Relaxed point defects in PbTi2O6 (Pbcn)

Each is one defect in a periodic cell, named by the atoms that it adds and removes. Nearby atoms may have rearranged, and its site needn't be the most stable one. Unless it was free, the lattice is the bulk crystal's, which may come from another functional.

O in place of one Ti atom (O97Pb16Ti31, charge +1, atomic moments summing to 0.8 μB), loosely relaxed in r2SCAN:
144
Lattice="0 -11.3411 0 0 -5.6705 10.1296 -14.1066 0 0" pbc="T T T"
O -1.373 -3.349 0.146
O -1.377 -9.023 0.154
O -5.678 -6.18 0.164
O -5.714 -0.501 0.171
O -1.194 -0.671 0.418
O -5.878 -9.144 0.482
O -10.456 -6.345 0.535
O -1.189 -6.315 0.463
O -5.869 -3.473 0.475
O -10.767 -9.21 0.622
O -10.681 -3.522 0.584
O -10.486 -0.671 0.571
Ti -4.628 -10.392 1.136
Ti -2.425 -7.548 1.117
Ti -4.634 -4.721 1.124
Ti -2.464 -1.891 1.095
Pb -0.041 -10.277 1.221
Ti -9.441 -10.364 1.308
Pb -7.057 -7.359 1.271
Pb -0.013 -4.523 1.267
Pb -7.071 -1.677 1.319
Ti -11.623 -7.53 1.41
Ti -9.443 -4.704 1.398
Ti -11.664 -1.89 1.391
O -3.645 -12.052 1.972
O -3.413 -9.241 1.98
O -3.635 -6.396 1.981
O -3.432 -3.542 1.973
O -12.939 -11.98 2.066
O -8.278 -9.139 2.086
O -12.94 -6.302 2.062
O -8.223 -3.446 2.092
O -12.997 -8.834 2.35
O -8.551 -11.788 2.403
O -8.377 -6.124 2.376
O -12.773 -3.314 2.385
O -1.388 -2.364 2.644
O -5.729 -10.853 2.688
O -1.382 -8.007 2.698
O -5.672 -5.179 2.696
O -1.142 -10.724 3.023
O -5.874 -7.865 2.989
O -10.662 -7.664 2.991
O -1.204 -5.024 2.983
O -5.885 -2.184 3.013
O -10.453 -4.926 3.08
O -10.693 -2.134 3.087
O -10.774 -10.72 3.176
Ti -2.415 -9.487 3.648
Pb -0.028 -12.591 3.742
Ti -4.613 -12.283 3.677
Ti -4.619 -6.643 3.664
Ti -2.446 -3.792 3.654
O -11.745 -10.009 3.764
Pb -7.062 -9.626 3.8
Pb -0.014 -6.783 3.761
Pb -7.029 -4.004 3.801
Ti -9.499 -6.626 3.917
Ti -11.667 -3.795 3.929
Ti -9.459 -12.396 4.017
O -3.397 -13.445 4.507
O -12.574 -10.787 4.511
O -3.643 -10.642 4.495
O -3.413 -7.821 4.51
O -3.631 -4.964 4.509
O -8.21 -13.561 4.63
O -8.235 -7.859 4.596
O -12.932 -5.022 4.582
O -8.477 -10.818 4.848
O -12.73 -13.657 4.898
O -8.403 -5.149 4.914
O -5.701 -11.841 5.23
O -1.364 -9.046 5.228
O -12.944 -7.924 5.169
O -5.684 -6.176 5.23
O -1.327 -3.303 5.193
O -1.082 -11.947 5.5
O -5.872 -9.149 5.519
O -1.219 -6.317 5.492
O -5.853 -3.475 5.524
O -10.457 -6.352 5.616
O -10.683 -3.529 5.616
O -10.443 -12.065 5.657
O -10.597 -9.128 5.839
Ti -2.385 -13.193 6.195
Ti -4.633 -10.377 6.196
Ti -2.447 -7.549 6.188
Ti -4.608 -4.713 6.196
Pb -7.064 -7.372 6.322
Pb -0.014 -4.56 6.304
Pb -7.012 -13.054 6.356
Pb -14.082 -10.141 6.355
Ti -11.684 -13.23 6.476
Ti -9.46 -10.39 6.468
Ti -11.493 -7.65 6.465
Ti -9.47 -4.701 6.47
O -3.39 -14.869 7.01
O -3.603 -12.043 7.026
O -3.425 -9.213 7.036
O -3.632 -6.375 7.044
O -8.219 -14.809 7.149
O -12.913 -11.937 7.087
O -12.95 -6.377 7.055
O -8.194 -9.15 7.157
O -12.75 -14.685 7.415
O -8.378 -11.848 7.438
O -8.425 -6.169 7.441
O -12.727 -9.02 7.501
O -1.344 -13.667 7.749
O -1.358 -8.026 7.734
O -5.67 -10.83 7.763
O -5.684 -5.154 7.76
O -1.179 -5.029 8.045
O -5.828 -13.526 8.063
O -1.182 -10.706 8.056
O -5.871 -7.838 8.051
O -10.691 -13.457 8.16
O -10.45 -10.639 8.184
O -10.695 -7.773 8.229
O -10.477 -4.937 8.158
Ti -2.425 -15.129 8.714
Ti -4.597 -12.265 8.733
Ti -2.424 -9.471 8.714
Ti -4.639 -6.609 8.733
Pb -14.086 -6.847 8.825
Pb -7.005 -15.253 8.853
Pb -14.1 -12.45 8.852
Pb -7.028 -9.606 8.871
Ti -11.718 -15.112 8.991
Ti -9.471 -12.277 8.983
Ti -11.664 -9.496 9.042
Ti -9.484 -6.598 9.002
O -12.932 -16.393 9.624
O -3.649 -16.291 9.571
O -3.408 -13.466 9.56
O -3.631 -10.636 9.573
O -3.433 -7.804 9.557
O -8.232 -13.526 9.682
O -12.918 -10.714 9.691
O -8.23 -7.797 9.706
O -12.753 -13.661 9.928
O -8.424 -16.427 9.955
O -8.39 -10.813 9.965
O -12.751 -8.015 9.985

O in place of one Pb atom (O97Pb15Ti32, charge -2), loosely relaxed in r2SCAN:
144
Lattice="0 -11.3411 0 0 -5.6705 10.1296 -14.1066 0 0" pbc="T T T"
O -5.661 -6.23 0.19
O -1.386 -3.405 0.193
O -5.701 -0.513 0.171
O -1.318 -0.754 0.447
O -0.056 -9.847 0.505
O -10.695 -9.234 0.542
O -5.856 -9.164 0.472
O -1.182 -6.328 0.492
O -10.673 -3.579 0.531
O -5.877 -3.514 0.459
O -10.46 -0.694 0.54
O -10.409 -6.386 0.587
Ti -4.634 -4.735 1.14
Ti -4.617 -10.419 1.152
Ti -2.433 -7.57 1.201
Ti -2.429 -1.908 1.162
Pb -7.057 -7.394 1.285
Pb -0.003 -4.582 1.279
Pb -7.059 -1.74 1.26
Ti -9.482 -10.406 1.408
Ti -9.511 -4.751 1.39
Ti -11.697 -1.867 1.4
Ti -11.742 -7.645 1.46
O -3.356 -9.235 1.9
O -3.683 -12.061 1.991
O -12.834 -12.017 2.033
O -3.616 -6.412 1.994
O -3.434 -3.603 2.005
O -8.231 -9.162 2.078
O -12.922 -6.313 2.095
O -8.239 -3.483 2.063
O -12.722 -3.376 2.338
O -8.414 -11.855 2.357
O -12.652 -8.946 2.428
O -8.37 -6.155 2.404
O -5.695 -10.817 2.712
O -1.378 -7.988 2.727
O -5.685 -5.18 2.708
O -1.358 -2.358 2.723
O -5.854 -7.877 3.005
O -1.178 -5.04 3.018
O -5.883 -2.183 2.997
O -1.273 -10.752 3.056
O -10.453 -10.635 3.087
O -10.601 -7.777 3.11
O -10.462 -4.956 3.1
O -10.663 -2.142 3.1
Ti -2.332 -9.531 3.626
Pb -14.1 -12.312 3.653
Ti -4.626 -12.281 3.682
Ti -4.614 -6.641 3.708
Ti -2.419 -3.794 3.683
Pb -7.056 -9.616 3.824
Pb -14.098 -6.807 3.806
Pb -7.066 -3.954 3.781
Ti -9.485 -12.285 3.923
Ti -11.697 -9.419 3.886
Ti -11.683 -3.765 3.915
Ti -9.466 -6.604 3.953
O -3.425 -13.482 4.494
O -3.671 -10.643 4.526
O -3.651 -4.975 4.523
O -8.239 -13.52 4.612
O -12.906 -10.68 4.63
O -8.215 -7.843 4.627
O -3.436 -7.781 4.558
O -12.922 -5.007 4.615
O -12.765 -13.612 4.834
O -8.413 -10.832 4.905
O -12.731 -7.97 4.921
O -8.416 -5.132 4.926
O -5.707 -11.862 5.249
O -5.712 -6.188 5.244
O -1.355 -9.032 5.255
O -1.391 -3.391 5.26
O -1.152 -12.014 5.504
O -1.168 -6.348 5.537
O -5.888 -3.49 5.528
O -10.476 -12.038 5.623
O -5.881 -9.16 5.562
O -10.477 -6.362 5.645
O -10.708 -3.531 5.619
O -10.669 -9.184 5.658
Ti -2.398 -13.202 6.152
Ti -4.61 -10.401 6.187
Ti -2.428 -7.586 6.22
Ti -4.655 -4.735 6.189
Pb -14.1 -10.24 6.341
Pb -14.101 -4.576 6.344
Ti -11.741 -13.209 6.387
Pb -7.069 -13.049 6.355
Pb -7.069 -7.377 6.367
Ti -9.51 -10.381 6.458
Ti -11.678 -7.55 6.497
Ti -9.504 -4.705 6.477
O -3.457 -14.895 7.041
O -3.624 -12.067 7.052
O -3.416 -9.231 7.052
O -8.243 -9.147 7.144
O -3.647 -6.4 7.056
O -8.248 -14.816 7.156
O -12.944 -12.005 7.162
O -12.928 -6.307 7.229
O -12.751 -14.663 7.399
O -12.736 -9.024 7.424
O -8.432 -6.153 7.441
O -8.4 -11.83 7.455
O -1.374 -13.687 7.693
O -5.671 -10.87 7.784
O -1.367 -8.009 7.804
O -5.713 -5.19 7.76
O -1.266 -5.07 7.987
O -10.662 -13.477 8.122
O -5.849 -13.548 8.069
O -1.193 -10.717 8.062
O -5.878 -7.876 8.071
O -10.474 -10.642 8.161
O -10.679 -7.791 8.157
O -10.514 -4.938 8.177
Ti -2.472 -15.166 8.653
Ti -4.588 -12.316 8.744
Ti -4.612 -6.65 8.747
Pb -7.05 -9.658 8.841
Ti -2.423 -9.466 8.754
Pb -7.04 -15.304 8.872
Pb -0.058 -12.515 8.88
Ti -11.609 -14.945 8.962
Ti -9.48 -12.266 9.04
Ti -11.704 -9.465 9.003
Pb -0.054 -6.732 8.962
Ti -9.49 -6.615 9.012
O -3.634 -16.319 9.565
O -3.328 -13.508 9.577
O -3.632 -10.672 9.582
O -3.473 -7.857 9.578
O -13.283 -16.046 9.68
O -8.227 -13.535 9.673
O -12.951 -10.679 9.66
O -8.232 -7.859 9.653
O -12.613 -13.513 9.9
O -12.729 -7.974 9.939
O -8.409 -16.497 9.963
O -1.065 -14.612 10.032
O -8.384 -10.847 9.967

O in place of one Pb atom (O97Pb15Ti32, charge -4), loosely relaxed in r2SCAN:
144
Lattice="0 -11.3411 0 0 -5.6705 10.1296 -14.1066 0 0" pbc="T T T"
O -1.107 -8.576 0.091
O -5.688 -6.196 0.193
O -1.419 -3.444 0.22
O -5.714 -0.522 0.191
O -1.38 -9.965 0.306
O -5.878 -9.16 0.482
O -1.227 -6.246 0.48
O -10.666 -3.577 0.524
O -5.889 -3.497 0.465
O -1.236 -0.878 0.467
O -10.428 -0.708 0.537
O -10.654 -9.225 0.562
O -10.422 -6.386 0.571
Ti -4.601 -10.4 1.131
Ti -4.642 -4.72 1.149
Ti -2.447 -7.51 1.227
Ti -2.436 -1.926 1.171
Pb -7.06 -7.393 1.275
Pb -14.101 -4.563 1.289
Pb -7.068 -1.742 1.266
Ti -9.474 -10.404 1.391
Ti -11.731 -7.674 1.416
Ti -9.499 -4.757 1.374
Ti -11.705 -1.857 1.371
O -3.662 -12.04 2.001
O -3.422 -9.186 1.958
O -3.643 -6.333 2.016
O -3.451 -3.579 2.026
O -12.83 -12.033 2.06
O -8.225 -9.16 2.079
O -12.943 -6.342 2.059
O -8.236 -3.492 2.073
O -12.713 -3.373 2.326
O -8.399 -11.853 2.364
O -12.671 -8.982 2.376
O -8.385 -6.169 2.383
O -5.692 -10.823 2.716
O -5.703 -5.156 2.718
O -1.363 -2.358 2.742
O -1.413 -7.952 2.759
O -5.863 -7.853 3.008
O -1.179 -5.027 3.025
O -5.878 -2.177 3.006
O -1.277 -10.747 3.106
O -10.45 -10.645 3.074
O -10.618 -7.784 3.101
O -10.463 -4.957 3.089
O -10.655 -2.142 3.082
Ti -2.351 -9.512 3.633
Pb -14.098 -12.348 3.689
Ti -4.624 -12.27 3.679
Ti -4.626 -6.618 3.728
Ti -2.424 -3.784 3.697
Pb -7.041 -9.621 3.812
Ti -11.714 -9.431 3.839
Pb -14.091 -6.799 3.804
Pb -7.052 -3.945 3.813
Ti -9.486 -12.284 3.917
Ti -9.467 -6.611 3.94
Ti -11.664 -3.742 3.905
O -3.426 -13.467 4.518
O -3.669 -10.632 4.54
O -3.645 -4.952 4.543
O -8.235 -13.518 4.611
O -12.917 -10.683 4.618
O -8.21 -7.847 4.613
O -3.448 -7.757 4.581
O -12.91 -5.011 4.576
O -12.753 -13.633 4.847
O -8.403 -10.829 4.894
O -12.73 -7.997 4.881
O -8.407 -5.147 4.906
O -5.708 -6.161 5.245
O -5.702 -11.848 5.25
O -1.363 -9.021 5.265
O -1.39 -3.376 5.266
O -1.155 -12.036 5.541
O -1.169 -6.341 5.521
O -5.866 -3.463 5.547
O -10.47 -12.036 5.601
O -10.668 -9.201 5.626
O -5.872 -9.153 5.553
O -10.468 -6.375 5.624
O -10.686 -3.539 5.6
Ti -2.416 -13.236 6.2
Ti -4.605 -10.392 6.202
Ti -2.414 -7.563 6.238
Ti -4.6 -4.686 6.249
Pb -0.004 -10.246 6.334
Pb -14.075 -4.557 6.299
Ti -11.691 -13.224 6.437
Pb -7.061 -13.034 6.351
Ti -9.499 -10.376 6.444
Pb -7.037 -7.37 6.351
Ti -11.677 -7.57 6.461
Ti -9.488 -4.708 6.476
O -3.421 -14.9 7.079
O -8.221 -14.817 7.133
O -3.629 -12.06 7.065
O -12.926 -11.998 7.149
O -3.412 -9.22 7.055
O -8.242 -9.137 7.124
O -12.933 -6.356 7.107
O -3.64 -6.384 7.067
O -12.728 -14.68 7.393
O -8.396 -11.817 7.441
O -12.722 -9.045 7.403
O -8.408 -6.172 7.418
O -1.367 -13.66 7.762
O -5.689 -10.851 7.776
O -1.361 -7.966 7.827
O -5.73 -5.188 7.758
O -1.171 -5.009 7.975
O -5.862 -13.53 8.075
O -10.633 -13.431 8.067
O -1.182 -10.685 8.068
O -10.467 -10.624 8.149
O -5.874 -7.867 8.071
O -10.423 -4.956 8.136
O -10.685 -7.791 8.15
Ti -4.603 -12.297 8.759
Pb -7.058 -9.64 8.839
Ti -2.413 -9.429 8.763
Ti -4.611 -6.609 8.768
Pb -7.041 -15.291 8.87
Ti -2.312 -15.088 8.865
Pb -0.008 -12.46 8.891
Pb -14.097 -6.644 8.943
Ti -11.735 -15.161 9.025
Ti -9.513 -12.296 9.008
Ti -11.688 -9.445 8.991
Ti -9.484 -6.603 8.982
O -12.822 -16.387 9.562
O -3.71 -16.325 9.557
O -3.44 -13.485 9.631
O -3.655 -10.641 9.579
O -8.232 -7.86 9.645
O -3.472 -7.843 9.588
O -8.228 -13.534 9.664
O -12.931 -10.682 9.669
O -12.606 -13.573 9.88
O -12.741 -7.995 9.931
O -8.389 -16.507 9.958
O -8.389 -10.835 9.959

O in place of one Pb atom (O97Pb15Ti32, charge -6, atomic moments summing to 1.8 μB), loosely relaxed in r2SCAN:
144
Lattice="0 -11.3411 0 0 -5.6705 10.1296 -14.1066 0 0" pbc="T T T"
O -5.566 -6.081 0.036
O -1.396 -8.949 0.111
O -1.352 -3.393 0.208
O -5.673 -0.564 0.184
O -5.802 -9.24 0.392
O -1.235 -6.295 0.549
O -5.881 -3.501 0.452
O -1.281 -0.764 0.484
O -10.411 -0.747 0.548
O -10.63 -9.246 0.591
O -10.419 -6.406 0.611
O -10.686 -3.566 0.551
O -0.515 -9.777 0.677
Ti -4.627 -10.403 1.142
Ti -4.617 -4.747 1.092
Ti -2.45 -7.514 1.196
Ti -2.424 -1.914 1.168
Pb -7.071 -1.747 1.241
Pb -7.074 -7.284 1.293
Pb -14.1 -4.596 1.291
Ti -9.441 -10.421 1.417
Ti -11.73 -7.689 1.44
Ti -9.551 -4.793 1.412
Ti -11.706 -1.864 1.373
O -3.397 -9.227 1.947
O -3.663 -12.079 1.999
O -12.837 -12.008 2.023
O -3.693 -6.385 1.985
O -3.423 -3.594 1.992
O -8.267 -3.458 2.037
O -12.942 -6.345 2.098
O -8.254 -9.259 2.156
O -12.772 -3.341 2.339
O -8.404 -11.905 2.375
O -12.661 -8.978 2.424
O -8.488 -5.977 2.561
O -5.707 -10.845 2.694
O -1.411 -7.945 2.74
O -5.709 -5.195 2.687
O -1.369 -2.342 2.742
O -1.192 -5.031 3.028
O -5.889 -2.204 2.987
O -10.46 -10.674 3.098
O -1.286 -10.739 3.106
O -10.6 -7.8 3.128
O -10.599 -4.942 3.107
O -10.689 -2.138 3.102
O -5.736 -7.981 3.175
Ti -2.357 -9.492 3.625
Pb -14.085 -12.332 3.661
Ti -4.649 -12.294 3.651
Ti -4.646 -6.672 3.702
Ti -2.439 -3.79 3.675
Pb -7.032 -9.632 3.846
Pb -0.001 -6.804 3.835
Pb -7.115 -3.998 3.751
Ti -9.494 -12.293 3.913
Ti -11.67 -9.421 3.859
Ti -11.727 -3.729 3.923
Ti -9.502 -6.584 3.98
O -3.444 -13.469 4.484
O -3.679 -10.611 4.509
O -3.656 -4.944 4.535
O -8.247 -13.543 4.594
O -12.905 -10.67 4.59
O -8.223 -7.842 4.629
O -3.39 -7.742 4.593
O -12.957 -4.997 4.608
O -12.804 -13.616 4.859
O -8.391 -10.853 4.914
O -12.73 -7.989 4.91
O -8.42 -5.137 4.962
O -5.706 -11.843 5.228
O -1.324 -8.979 5.247
O -5.725 -6.189 5.254
O -1.413 -3.377 5.253
O -1.143 -12.005 5.508
O -1.174 -6.287 5.55
O -5.909 -3.496 5.486
O -10.452 -12.036 5.612
O -10.662 -9.188 5.649
O -5.89 -9.164 5.601
O -10.719 -3.526 5.607
O -10.498 -6.336 5.676
Ti -2.398 -13.187 6.14
Ti -4.572 -10.37 6.185
Ti -2.418 -7.541 6.238
Ti -4.702 -4.735 6.163
Pb -7.074 -13.027 6.314
Pb -14.075 -10.201 6.304
Pb 0 -4.524 6.342
Ti -11.714 -13.196 6.439
Pb -7.074 -7.392 6.365
Ti -9.522 -10.388 6.459
Ti -11.699 -7.538 6.497
Ti -9.507 -4.671 6.483
O -3.527 -14.877 7.014
O -3.607 -12.008 6.996
O -3.392 -9.184 7.037
O -8.21 -14.803 7.087
O -12.871 -11.909 7.059
O -8.243 -9.155 7.146
O -3.64 -6.365 7.063
O -12.964 -6.332 7.123
O -12.774 -14.644 7.428
O -12.72 -9.014 7.427
O -8.393 -6.156 7.434
O -8.39 -11.817 7.456
O -1.458 -13.716 7.682
O -5.66 -10.823 7.745
O -1.337 -7.907 7.827
O -5.719 -5.177 7.769
O -5.861 -13.509 8.03
O -1.166 -10.624 8.011
O -10.716 -13.421 8.077
O -10.47 -10.602 8.144
O -5.871 -7.877 8.072
O -1.2 -4.971 8.073
O -10.682 -7.763 8.161
O -10.369 -4.929 8.168
Ti -2.56 -15.122 8.615
Ti -4.586 -12.264 8.709
Ti -2.353 -9.405 8.746
Pb -7.063 -15.281 8.847
Pb -0.006 -12.509 8.832
Ti -4.624 -6.647 8.752
Pb -7.064 -9.694 8.852
Ti -9.494 -12.345 9.011
Ti -11.689 -9.447 9.012
Ti -9.474 -6.601 8.996
Pb 0.001 -6.632 8.988
Ti -11.692 -15.142 9.055
O -12.703 -16.461 9.513
O -8.368 -13.646 9.508
O -3.623 -16.335 9.562
O -3.383 -13.484 9.561
O -3.532 -10.609 9.557
O -8.223 -7.885 9.623
O -3.451 -7.824 9.581
O -12.895 -10.668 9.7
O -12.741 -7.984 9.935
O -8.347 -16.543 9.988
O -12.635 -13.676 9.978
O -8.399 -10.881 9.993

O in place of one Pb atom (O97Pb15Ti32, charge -1, atomic moments summing to 0.9 μB), loosely relaxed in r2SCAN:
144
Lattice="0 -11.3411 0 0 -5.6705 10.1296 -14.1066 0 0" pbc="T T T"
O -1.015 -9.054 0.043
O -5.65 -6.237 0.199
O -1.377 -3.409 0.177
O -5.691 -0.515 0.172
O -1.278 -0.767 0.436
O -10.698 -9.219 0.529
O -5.857 -9.167 0.472
O -1.165 -6.385 0.474
O -10.669 -3.571 0.527
O -5.877 -3.512 0.454
O -10.46 -0.687 0.537
O -0.084 -9.959 0.558
O -10.415 -6.376 0.577
Ti -4.619 -10.417 1.148
Ti -4.641 -4.724 1.146
Ti -2.452 -7.549 1.24
Ti -2.429 -1.913 1.161
Pb -7.06 -7.395 1.284
Pb -0.01 -4.584 1.278
Pb -7.06 -1.732 1.256
Ti -9.489 -10.4 1.401
Ti -9.513 -4.743 1.398
Ti -11.698 -1.86 1.403
Ti -11.745 -7.63 1.452
O -3.364 -9.225 1.907
O -3.665 -12.064 1.99
O -12.83 -12.011 2.038
O -3.621 -6.39 2.01
O -3.431 -3.594 2.005
O -8.235 -9.157 2.072
O -12.926 -6.306 2.096
O -8.243 -3.474 2.058
O -12.723 -3.377 2.332
O -8.413 -11.846 2.354
O -12.664 -8.945 2.399
O -8.378 -6.153 2.397
O -5.687 -10.821 2.713
O -1.387 -7.979 2.746
O -5.692 -5.172 2.712
O -1.36 -2.361 2.723
O -1.279 -10.754 3.04
O -5.862 -7.872 3.006
O -1.186 -5.042 3.013
O -5.879 -2.182 2.991
O -10.458 -10.626 3.081
O -10.62 -7.772 3.103
O -10.466 -4.955 3.097
O -10.663 -2.141 3.096
Pb -14.105 -12.309 3.647
Ti -2.339 -9.539 3.624
Ti -4.621 -12.286 3.684
Ti -4.631 -6.635 3.711
Ti -2.421 -3.79 3.694
Pb -7.058 -9.62 3.813
Pb -14.103 -6.792 3.818
Pb -7.076 -3.938 3.78
Ti -9.482 -12.284 3.913
Ti -11.707 -9.414 3.871
Ti -9.47 -6.603 3.944
Ti -11.692 -3.766 3.905
O -3.413 -13.479 4.512
O -3.671 -10.651 4.53
O -3.658 -4.973 4.525
O -8.239 -13.514 4.611
O -12.914 -10.669 4.613
O -8.222 -7.844 4.62
O -3.454 -7.786 4.553
O -12.927 -5.001 4.631
O -12.769 -13.61 4.822
O -8.415 -10.827 4.897
O -12.742 -7.969 4.922
O -8.418 -5.132 4.917
O -1.37 -9.031 5.243
O -5.7 -11.874 5.255
O -5.718 -6.192 5.253
O -1.387 -3.394 5.275
O -1.141 -12.016 5.511
O -5.891 -3.493 5.53
O -10.474 -12.032 5.616
O -5.89 -9.172 5.561
O -10.481 -6.358 5.642
O -1.177 -6.342 5.551
O -10.711 -3.526 5.614
O -10.68 -9.179 5.655
Ti -2.374 -13.199 6.163
Ti -4.617 -10.408 6.185
Ti -2.448 -7.585 6.196
Ti -4.681 -4.751 6.182
Pb -14.097 -10.205 6.32
Ti -11.738 -13.211 6.352
Pb -7.071 -13.05 6.359
Ti -9.511 -10.38 6.445
Pb -7.083 -7.39 6.365
Pb -14.104 -4.583 6.371
Ti -11.67 -7.552 6.489
Ti -9.499 -4.702 6.467
O -3.448 -14.914 7.049
O -3.613 -12.084 7.066
O -12.922 -11.981 7.128
O -3.433 -9.238 7.055
O -8.246 -9.148 7.144
O -3.645 -6.401 7.057
O -8.247 -14.813 7.153
O -12.928 -6.305 7.262
O -12.75 -14.65 7.411
O -8.396 -11.82 7.45
O -12.745 -9.007 7.434
O -8.432 -6.147 7.436
O -1.357 -13.697 7.742
O -5.665 -10.883 7.793
O -1.383 -8.046 7.768
O -5.705 -5.185 7.769
O -1.191 -10.714 8.04
O -1.229 -5.065 8.049
O -5.842 -13.553 8.073
O -10.644 -13.46 8.11
O -5.878 -7.873 8.064
O -10.674 -7.792 8.149
O -10.472 -10.635 8.155
O -10.51 -4.927 8.173
Ti -2.508 -15.15 8.626
Ti -2.443 -9.484 8.744
Ti -4.611 -6.653 8.744
Pb -0.024 -12.447 8.839
Ti -4.586 -12.325 8.751
Pb -7.043 -9.651 8.835
Pb -7.045 -15.305 8.871
Ti -11.558 -14.883 8.925
Pb -0.086 -6.838 8.92
Ti -9.454 -12.236 9.047
Ti -11.682 -9.454 9.002
Ti -9.49 -6.608 9.01
O -3.624 -16.32 9.568
O -3.302 -13.54 9.595
O -3.625 -10.686 9.594
O -8.229 -7.853 9.648
O -3.461 -7.861 9.576
O -8.223 -13.526 9.667
O -12.944 -10.669 9.66
O -13.288 -16.056 9.763
O -12.645 -13.524 9.893
O -12.72 -7.964 9.935
O -8.409 -16.495 9.961
O -8.379 -10.836 9.969

O in place of one Pb atom (O97Pb15Ti32, charge -3, atomic moments summing to 0.9 μB), loosely relaxed in r2SCAN:
144
Lattice="0 -11.3411 0 0 -5.6705 10.1296 -14.1066 0 0" pbc="T T T"
O -1.092 -8.814 0.117
O -5.664 -6.205 0.205
O -1.413 -3.463 0.223
O -5.71 -0.524 0.195
O -1.531 -10.04 0.455
O -5.879 -9.156 0.484
O -1.181 -6.324 0.462
O -10.655 -3.577 0.519
O -5.891 -3.494 0.455
O -1.19 -0.895 0.456
O -10.429 -0.703 0.534
O -10.674 -9.223 0.552
O -10.437 -6.391 0.561
Ti -4.618 -10.4 1.136
Ti -4.656 -4.698 1.148
Ti -2.47 -7.461 1.243
Ti -2.417 -1.929 1.171
Pb -7.064 -7.388 1.27
Pb -14.09 -4.581 1.289
Pb -7.077 -1.739 1.26
Ti -9.482 -10.396 1.384
Ti -11.749 -7.674 1.411
Ti -9.499 -4.76 1.373
Ti -11.694 -1.857 1.381
O -3.405 -9.179 1.934
O -3.641 -12.036 1.992
O -3.633 -6.326 2.033
O -3.448 -3.57 2.028
O -12.821 -12.027 2.054
O -8.227 -9.155 2.073
O -12.941 -6.338 2.071
O -8.235 -3.488 2.065
O -12.712 -3.373 2.326
O -8.398 -11.845 2.36
O -12.679 -8.986 2.369
O -8.388 -6.169 2.378
O -5.681 -10.814 2.718
O -1.408 -7.951 2.748
O -5.698 -5.148 2.722
O -1.362 -2.353 2.751
O -5.862 -7.844 3.008
O -1.187 -5.027 3.017
O -5.873 -2.172 2.999
O -1.272 -10.744 3.117
O -10.447 -10.641 3.069
O -10.632 -7.78 3.093
O -10.463 -4.957 3.087
O -10.65 -2.144 3.084
Ti -2.348 -9.507 3.634
Pb -14.085 -12.34 3.684
Ti -4.616 -12.272 3.677
Ti -4.641 -6.612 3.745
Ti -2.422 -3.778 3.701
Pb -7.046 -9.612 3.807
Ti -11.713 -9.427 3.828
Pb -14.102 -6.793 3.816
Pb -7.061 -3.935 3.81
Ti -9.481 -12.281 3.909
Ti -9.475 -6.606 3.931
Ti -11.673 -3.746 3.904
O -3.416 -13.458 4.532
O -3.665 -10.625 4.539
O -8.227 -13.512 4.608
O -12.913 -10.678 4.608
O -8.213 -7.843 4.608
O -3.448 -7.75 4.579
O -12.918 -5.01 4.579
O -3.649 -4.944 4.552
O -12.751 -13.632 4.842
O -8.4 -10.825 4.89
O -12.738 -8 4.881
O -8.406 -5.145 4.903
O -5.691 -11.853 5.252
O -1.36 -9 5.257
O -5.706 -6.161 5.264
O -1.391 -3.377 5.285
O -1.141 -12.021 5.544
O -1.177 -6.318 5.541
O -5.862 -3.463 5.548
O -10.462 -12.033 5.598
O -10.673 -9.195 5.627
O -5.875 -9.155 5.553
O -10.469 -6.37 5.618
O -10.688 -3.534 5.602
Ti -2.384 -13.208 6.197
Ti -4.605 -10.391 6.197
Ti -2.426 -7.556 6.237
Ti -4.621 -4.688 6.243
Pb -14.096 -10.208 6.318
Pb -14.076 -4.558 6.317
Ti -11.678 -13.227 6.425
Pb -7.059 -13.029 6.356
Ti -9.502 -10.379 6.433
Ti -11.665 -7.57 6.45
Pb -7.054 -7.375 6.352
Ti -9.488 -4.703 6.476
O -3.41 -14.904 7.11
O -8.222 -14.809 7.13
O -3.618 -12.061 7.071
O -12.906 -11.969 7.116
O -3.411 -9.217 7.055
O -8.245 -9.135 7.119
O -3.638 -6.378 7.076
O -12.937 -6.349 7.1
O -12.742 -14.667 7.393
O -8.391 -11.812 7.442
O -12.727 -9.023 7.416
O -8.411 -6.164 7.417
O -1.358 -13.646 7.788
O -5.677 -10.855 7.787
O -1.361 -7.97 7.822
O -5.733 -5.187 7.757
O -1.162 -4.991 8.048
O -5.847 -13.531 8.08
O -10.653 -13.427 8.076
O -1.17 -10.672 8.052
O -10.46 -10.623 8.144
O -5.877 -7.868 8.068
O -10.686 -7.788 8.146
O -10.437 -4.953 8.131
Ti -2.378 -15.116 8.775
Pb -14.085 -12.408 8.838
Ti -4.592 -12.296 8.76
Pb -7.069 -9.647 8.832
Ti -2.416 -9.431 8.762
Ti -4.621 -6.624 8.766
Pb -7.044 -15.289 8.867
Pb -14.066 -6.708 8.92
Ti -11.76 -15.174 9.029
Ti -9.52 -12.301 9.007
Ti -11.666 -9.442 8.99
Ti -9.485 -6.597 8.982
O -3.736 -16.308 9.541
O -12.856 -16.399 9.558
O -3.377 -13.482 9.639
O -3.643 -10.644 9.591
O -8.234 -7.859 9.637
O -3.459 -7.84 9.59
O -8.228 -13.536 9.66
O -12.919 -10.685 9.667
O -12.68 -13.598 9.886
O -12.725 -8.014 9.943
O -8.393 -16.503 9.954
O -8.384 -10.846 9.963
